Relaxed structures from a DFT study of Pd3P (Pnma)

They can include metastable forms and reference structures, such as a clean host or a free molecule. Learned potentials proposed many of the starting structures, and made any amorphous part.

A crystal (Pd3P), relaxed in rev-vdW-DF2:
{"group": "Pnma", "cell": {"a": 5.999, "b": 7.494, "c": 5.238}, "sites": [["P", "4c", 0.118, 0.75, 0.5409], ["Pd", "4c", 0.0251, 0.25, 0.8712], ["Pd", "8d", 0.1754, 0.0623, 0.336]]}
